Relaxed structures: amorphous Sb20Ge17As11Se52

A learned potential made each cell by melting and quenching, and set its density. DFT then relaxed only the atoms.

A cell of the glass (As9Ge14Sb17Se43), relaxed in r2SCAN-D3:
83
Lattice="13.5696 0 0 0 13.5696 0 0 0 13.5696" pbc="T T T"
Ge 8.071 0.615 0.091
Se 10.14 12.92 0.238
Se 8.469 2.937 0.464
As 4.176 13.296 0.647
Sb 0.881 0.156 0.831
Sb 11.651 1.378 0.884
Se 8.138 6.264 0.875
Ge 12.259 8.948 1.259
Se 9.911 9.356 1.491
Se 2.052 4.201 1.637
Se 6.932 11.013 1.614
Se 12.258 6.641 1.763
Sb 4.407 8.821 1.911
Sb 6.398 13.499 2.093
Se 2.036 7.594 2.284
Ge 2.05 1.99 2.605
Sb 9.792 7.007 2.683
Se 13.133 10.623 2.706
Sb 4.887 5.25 2.847
As 10.316 1.302 3.258
Se 3.491 10.745 3.459
Ge 1.47 9.502 3.588
Sb 8.539 11.1 3.697
Se 10.761 3.671 3.831
Se 7.148 4.491 3.768
Se 4.127 1.955 3.983
Sb 1.194 4.957 4.006
Se 0.546 2.382 4.43
Se 11.615 13.509 4.707
Se 7.86 8.841 4.799
As 3.68 4.868 5.163
Se 6.73 12.385 5.192
Sb 12.349 7.731 5.524
Se 4.122 7.233 5.774
Se 0.99 9.105 5.849
Sb 2.692 0.841 5.96
Ge 10.27 3.336 6.135
Sb 6.502 3.637 6.068
Se 8.423 1.868 6.311
Sb 6.223 10.159 6.354
Se 11.601 10.826 6.605
Ge 10.132 12.867 6.699
Se 12.339 2.696 7.141
Se 9.65 5.423 7.083
Se 13.443 6.029 7.08
As 10.45 8.78 7.184
Se 4.888 0.431 7.531
Se 2.16 2.799 7.589
Ge 11.846 0.561 8.21
Ge 4.401 7.146 8.161
Se 6.777 6.938 8.401
Se 7.714 10.74 8.434
Se 0.513 13.192 8.403
Ge 11.543 5.688 8.547
Ge 3.853 1.929 9.005
As 2.548 5.821 9.204
Sb 13.238 10.843 9.15
Se 11.152 7.933 9.391
Se 4.335 9.309 9.495
Se 5.448 3.6 9.637
Ge 6.805 8.961 9.658
Se 9.428 2.018 10.248
Sb 12.762 3.87 10.185
Se 11.028 11.499 10.342
As 11.702 1.412 10.553
Se 1.499 7.468 10.565
Se 8.178 5.37 10.939
Se 3.106 12.217 10.94
Ge 3.18 0.988 11.214
Sb 3.676 4.595 11.256
Se 6.772 0.474 11.624
Ge 3.459 8.308 11.64
Se 7.496 9.145 11.876
Ge 9.436 3.651 11.96
Sb 13.064 11.536 11.976
Se 4.915 6.582 12.345
Sb 9.326 7.236 12.316
Se 1.23 1.811 12.363
Se 11.588 4.589 12.411
Se 12.951 9.02 12.598
As 4.794 11.556 12.558
As 4.976 1.567 12.776
As 3.085 9.976 13.421

A cell of the glass (As9Ge13Sb15Se41), relaxed in r2SCAN-D3:
78
Lattice="13.2871 0 0 0 13.2871 0 0 0 13.2871" pbc="T T T"
Se 11.223 12.5 0.245
Se 11.725 8.921 0.392
Se 3.846 8 0.714
Ge 2.178 4.801 0.985
Se 9.357 2.639 1.07
Se 7.32 12.722 1.195
Ge 7.114 1.837 1.32
Ge 1.464 2.467 1.305
Se 7.314 5.827 1.32
As 11.897 4.649 1.635
Ge 3.467 10.118 1.612
Se 0.464 6.147 1.993
Se 4.073 5.217 2.341
As 9.246 6.876 2.277
Se 3.206 1.337 2.394
Se 1.267 10.135 2.493
Se 12.709 2.411 2.665
Se 5.078 10.734 3.261
Ge 4.29 3.146 3.479
Se 10.466 5.168 3.481
Se 6.528 2.352 3.587
As 1.616 12.148 3.788
Se 8.113 7.956 4.129
Se 11.756 10.442 4.136
Sb 10.1 13.072 4.342
As 12.086 8.068 4.573
As 3.387 10.913 4.973
Se 9.528 2.275 5.106
Sb 0.548 2.441 5.13
Sb 2.484 6.016 5.515
Se 3.725 3.526 5.728
Se 0.169 4.922 5.67
Ge 9.884 7.992 5.74
Sb 7.9 11.646 5.732
Sb 0.13 11.324 5.929
Se 0.354 8.136 6.314
Se 4.305 12.63 6.392
As 11.333 12.863 6.648
Sb 11.458 2.235 6.827
Se 10.085 5.899 6.899
Se 5.617 8.757 7.033
Se 6.416 5.266 7.055
Se 9.389 9.942 7.123
Sb 7.139 2.085 7.338
Se 8.241 13.073 7.883
Se 2.743 6.21 8.137
Sb 3.928 10.753 8.201
Ge 5.009 6.777 8.279
As 8.314 5.636 8.507
Sb 1.064 0.451 8.567
Se 1.552 2.952 8.887
Se 8.878 3.314 8.882
Ge 7.285 9.036 9.012
Se 5.297 2.137 9.26
Sb 12.852 6.45 9.656
Se 5.973 11.045 9.74
Se 12.111 0.041 9.808
Se 10.699 7.828 10.136
Se 2.867 12.712 10.145
Se 5.719 7.01 10.501
Se 2.488 9.096 10.612
Se 8.671 0.941 11.095
Ge 1.113 3.509 11.175
Sb 6.029 0.754 11.263
Se 12.183 4.471 11.284
Se 8.797 10.393 11.735
Ge 11.418 10.412 11.664
Ge 1.66 11.256 11.845
As 2.756 5.199 11.904
Ge 4.767 9.175 11.868
Sb 1.086 7.33 11.994
Sb 11.824 1.342 12.068
As 1.194 1.372 12.436
Sb 9.821 7.592 12.64
Ge 8.929 12.532 12.73
Sb 8.745 4.65 12.816
Se 5.688 2.769 12.963
Se 3.738 11.708 13.149

A cell of the glass (As8Ge14Sb16Se41), relaxed in r2SCAN-D3:
79
Lattice="13.3468 0 0 0 13.3468 0 0 0 13.3468" pbc="T T T"
Sb 10.79 10.473 0.28
Se 2.205 11.23 0.439
Sb 1.465 6.453 0.714
Se 6.805 3.632 0.804
Ge 5.052 7.203 0.887
Sb 13.122 2.774 1.109
Sb 9.327 2.938 1.089
Se 4.174 5.368 1.891
Se 10.131 7.964 1.921
Sb 8.474 10.006 1.878
Se 7.851 0.248 2.027
Se 2.156 3.083 2.134
Ge 2.778 9.871 2.244
Se 5.048 9.102 2.294
Sb 5.325 12.425 2.619
Se 1.148 8.195 2.685
Se 12.076 1.22 3.001
Se 12.414 5.056 3.272
Sb 1.968 0.769 3.386
As 9.203 4.132 3.549
Se 11.924 10.873 3.914
Se 4.535 1.141 3.979
Se 3.009 11.262 4.09
Ge 11.339 3.145 4.288
Sb 11.236 8.395 4.261
Sb 9.363 11.337 4.272
Se 7.487 2.745 4.537
As 2.695 3.996 5.144
Sb 0.765 5.867 5.061
Se 8.971 8.999 5.389
Se 1.514 1.981 5.75
Se 3.6 8.057 5.757
As 8.989 1.743 6.09
Se 6.422 12.133 6.471
Sb 4.169 0.175 6.638
Ge 11.746 3.38 6.777
Se 6.723 5.952 6.888
Sb 1.232 8.503 6.854
Se 11.997 13.175 7.092
Se 12.635 5.504 7.158
Ge 4.488 6.566 7.321
Ge 7.236 0.763 7.534
Se 9.479 3.608 7.497
Se 1.895 10.936 7.535
Se 5.401 2.227 7.633
Se 3.105 4.581 7.583
Se 11.469 9.673 7.779
Ge 13.051 11.388 8.211
Ge 12.545 1.707 8.457
Se 1.448 1.29 9.123
Sb 7.218 6.925 9.261
Se 4.762 7.793 9.342
As 1.408 7.678 9.504
As 7.867 0.084 9.82
Sb 6.378 11.225 9.909
Se 4.182 12.547 9.911
Ge 2.493 5.414 10.143
Ge 11.622 9.382 10.168
Ge 10.405 12.885 10.166
Se 11.149 1.884 10.33
Se 6.934 4.599 10.348
As 12.602 7.228 10.549
Se 13.049 11.331 10.648
Se 0.439 4.389 11.148
Ge 1.492 2.275 11.31
Se 9.624 9.568 11.429
Sb 2.028 9.72 11.536
As 6.975 1.514 11.61
Se 3.746 2.779 11.629
Sb 4.575 0.354 12.331
Se 3.324 7.434 12.537
Ge 7.663 5.163 12.551
As 13.328 8.321 12.628
Se 6.602 11.18 12.559
Se 10.261 13.045 12.706
Se 9.983 4.998 12.847
Se 0.58 0.792 12.938
Se 7.047 7.433 12.954
Ge 7.898 13.158 13.084

A cell of the glass (As9Ge13Sb15Se40), relaxed in r2SCAN-D3:
77
Lattice="13.2269 0 0 0 13.2269 0 0 0 13.2269" pbc="T T T"
Se 12.145 9.213 0.124
Se 1.276 3.081 0.953
Se 6.949 11.946 1.037
As 9.408 11.997 1.057
Se 5.999 6.36 1.292
Se 9.997 1.121 1.405
Se 8.683 8.606 1.425
Se 0.468 12.539 1.622
Se 11.648 5.189 1.683
As 13.156 8.256 2.127
Se 3.37 9.677 2.111
Sb 4.07 3.236 2.195
Se 6.828 2.882 2.4
Ge 6.652 9.781 2.44
Ge 1.107 10.41 2.55
As 3.625 5.879 2.704
Sb 8.063 6.294 2.723
Ge 0.173 4.093 2.845
Se 3.852 13.102 3.479
Sb 6.964 13.216 3.594
Sb 9.792 12.344 3.673
Se 11.489 8.581 3.829
Se 12.907 2.044 3.93
Se 1.467 5.645 4.058
Se 7.793 10.769 4.531
Sb 3.798 10.218 4.624
Ge 4.699 6.234 4.932
As 1.257 11.128 4.893
Se 6.977 7.089 4.972
Se 3.173 3.044 5.473
As 6.734 3.406 5.537
Sb 3.847 0.558 5.926
Se 3.27 7.857 5.865
Sb 13.021 9.122 5.898
Ge 12.112 2.49 6.133
Se 6.484 1.084 6.291
Se 12.206 4.892 6.252
Se 9.891 1.653 6.39
Se 11.058 10.715 6.598
As 4.759 4.396 6.671
Ge 8.598 3.511 7.188
Se 0.225 0.983 7.363
Sb 10.258 5.565 7.763
Sb 8.003 11.821 8.441
Sb 11.669 12.447 8.408
Se 4.329 10.721 8.505
Sb 8.84 9.139 8.794
Se 6.682 7.532 9.069
Se 7.477 2.887 9.21
Se 0.566 11.055 9.21
Se 4.171 1.311 9.392
Se 2.853 7.568 9.4
Se 11.23 4.152 9.698
Ge 4.872 8.839 9.847
Se 12.449 7.616 10.035
Ge 4.712 12.381 10.217
Se 1.745 3.958 10.251
Ge 9.358 3.071 10.593
Se 7.02 12.264 10.799
Sb 1.151 13.027 10.856
Ge 2.936 5.834 11.016
Se 10.085 0.839 11.05
Se 5.212 5.263 11.332
Ge 0.88 8.825 11.343
Ge 2.911 2.063 11.404
Se 9.305 9.403 11.36
Ge 10.937 7.456 11.971
Se 3.178 11.904 12.027
Se 5.144 9.155 12.19
Sb 7.299 7.65 12.366
Se 8.665 4.215 12.555
As 4.68 3.38 12.725
Sb 13.074 4.784 12.708
As 11.589 1.455 12.819
As 12.516 12.347 12.753
Se 1.775 6.664 12.96
Sb 7.109 2.195 13.113

A cell of the glass (As9Ge14Sb17Se43), relaxed in r2SCAN-D3:
83
Lattice="13.5696 0 0 0 13.5696 0 0 0 13.5696" pbc="T T T"
Se 2.152 0.754 0.225
Sb 7.739 11.575 0.41
As 5.013 10.943 0.49
Se 9.627 3.429 0.632
As 6.598 7.924 0.559
Se 8.619 9.183 0.949
Se 10.552 12.245 0.895
Se 4.19 5.73 1.718
As 0.582 13.283 1.749
Se 1.494 8.475 1.845
Ge 4.282 13.023 1.76
Ge 6.698 5.831 2.058
As 5.541 9.311 2.276
Ge 3.631 7.821 2.629
Se 13.324 3.618 2.739
Ge 8.768 3.008 2.817
Se 12.184 10.492 2.995
Se 6.447 3.008 3.172
Se 2.239 12.183 3.273
Ge 0.502 1.519 3.432
Se 9.255 0.762 3.466
Se 6.203 12.263 3.53
Sb 0.934 9.851 3.937
Se 9.996 4.518 4.15
Sb 1.799 4.514 4.173
Se 6.896 7.236 4.205
Sb 10.891 8.649 4.288
Se 2.627 2.05 4.377
Se 12.899 7.004 4.499
Sb 6.985 0.904 4.737
Se 3.225 7.786 5.035
Se 12.808 0.285 5.151
Sb 4.671 11.315 5.525
Ge 5.174 6.618 5.69
Se 4.628 4.34 5.844
Ge 8.388 5.038 5.947
Sb 10.581 1.573 6.356
Se 0.574 4.33 6.561
Se 11.326 9.466 6.72
Se 9.786 12.669 6.84
As 6.889 10.589 6.92
Sb 12.809 6.701 7.088
Se 4.148 13.312 7.11
Se 8.103 2.749 7.251
Sb 9.096 8.229 7.344
Sb 0.566 1.066 7.433
Se 10.316 5.821 7.563
Ge 3.05 3.738 7.751
Se 5.788 7.028 7.982
Se 3.068 9.66 8.056
Sb 7.618 12.802 8.238
Se 0.444 12.148 8.332
Ge 5.411 9.357 8.432
Se 11.959 1.819 8.559
Ge 2.793 11.965 8.569
Se 2.501 5.896 9.091
Se 5.375 2.437 9.414
As 7.425 3.762 9.387
Ge 9.565 8.804 9.994
Se 1.663 2.228 10.073
Se 12.022 8.842 10.078
Se 12.346 4.978 10.215
Ge 1.07 4.447 10.529
Se 8.987 2.381 10.619
Sb 8.595 11.267 10.707
Se 5.906 9.252 10.758
As 11.085 12.245 10.836
Se 3.59 12.396 10.781
Sb 3.751 6.511 11.425
Sb 9.302 6.656 11.482
As 11.944 6.912 11.625
Se 2.247 8.553 11.783
Sb 0.629 13.452 11.758
Sb 4.635 2.579 11.929
Ge 3.956 10.253 11.873
Se 6.358 4.538 12.395
As 10.395 0.253 12.632
Se 2.003 4.989 12.645
Ge 7.921 2.76 12.71
Sb 11.637 10.422 12.718
Se 0.529 11.108 13.009
Se 6.406 0.967 13.103
Se 12.441 1.387 13.059

A cell of the glass (As9Ge14Sb17Se43), relaxed in r2SCAN-D3:
83
Lattice="13.5696 0 0 0 13.5696 0 0 0 13.5696" pbc="T T T"
Sb 11.929 10.65 0.039
Ge 4.057 4.782 0.104
Se 2.743 11.709 0.063
Ge 0.96 6.851 0.276
Se 2.239 1.555 1.368
As 7.491 11.132 1.367
Sb 8.158 3.361 1.608
Se 8.636 0.814 1.653
Sb 0.864 12.785 1.771
Se 0.359 5.437 2.254
Se 13.051 10.003 2.262
Ge 2.804 4.782 2.488
Se 7.215 9.08 2.628
Ge 10.608 9.157 2.657
Sb 5.415 12.336 2.681
Se 12.441 1.322 2.765
Se 5.814 3.058 3.091
Se 4.1 10.162 3.282
Se 9.676 3.778 3.669
Sb 10.016 1.178 3.831
Se 3.932 6.534 3.793
Se 10.052 11.12 4.13
As 13.105 3.095 4.335
Sb 13.513 7.259 4.296
Sb 2.238 2.891 4.355
Se 10.982 7.378 4.406
Sb 6.01 5.178 4.489
Se 2.696 11.654 4.477
Ge 7.89 10.346 4.568
Se 6.576 12.274 4.982
Se 0.018 13.025 6.107
Se 13.355 5.489 6.216
As 2.158 4.763 6.298
Se 7.892 8.847 6.48
Sb 12.792 1.844 6.724
Se 5.006 3.977 6.673
As 5.619 8.071 6.742
Se 1.614 8.87 6.782
Ge 2.863 10.916 6.753
Sb 6.71 1.786 6.989
Se 3.212 0.896 7.159
Se 8.517 3.599 7.302
Se 11.628 10.194 7.252
Se 9.316 0.163 7.423
As 1.625 12.788 7.89
Sb 1.672 2.786 8.086
Ge 4.786 9.989 8.083
Sb 10.622 8.041 8.269
Se 6.569 11.542 8.467
Sb 6.121 5.909 8.555
Ge 0.264 9.744 8.61
Sb 9.981 2.196 8.939
Sb 10.195 11.898 9.121
Se 13.046 7.265 9.2
Se 3.669 6.183 9.346
As 5.955 1.676 9.57
As 5.134 12.935 9.797
Se 12.057 13.47 9.906
Se 3.643 9.814 10.25
Se 9.626 5.432 10.277
Se 12.914 3.722 10.416
Se 6.871 8.003 10.397
Se 10.173 9.112 10.722
As 8.075 1.883 10.909
Ge 4.512 7.7 10.966
Se 2.085 1.243 11.207
Ge 12.241 8.13 11.285
Ge 0.46 12.524 11.326
Se 6.206 4.414 11.385
Se 8.686 13.145 11.497
Ge 11.201 4.565 11.803
Ge 6.375 12.624 11.871
Se 0.272 9.659 12.044
Sb 7.787 6.168 12.093
Se 1.893 4.958 12.395
Sb 0.402 2.752 12.663
Se 6.159 10.54 12.99
Se 11.965 6.596 13.076
Ge 3.248 0.369 13.168
Se 5.549 0.928 13.194
Se 4.326 7.345 13.302
Se 10.67 3.004 13.352
As 12.641 13.185 13.405
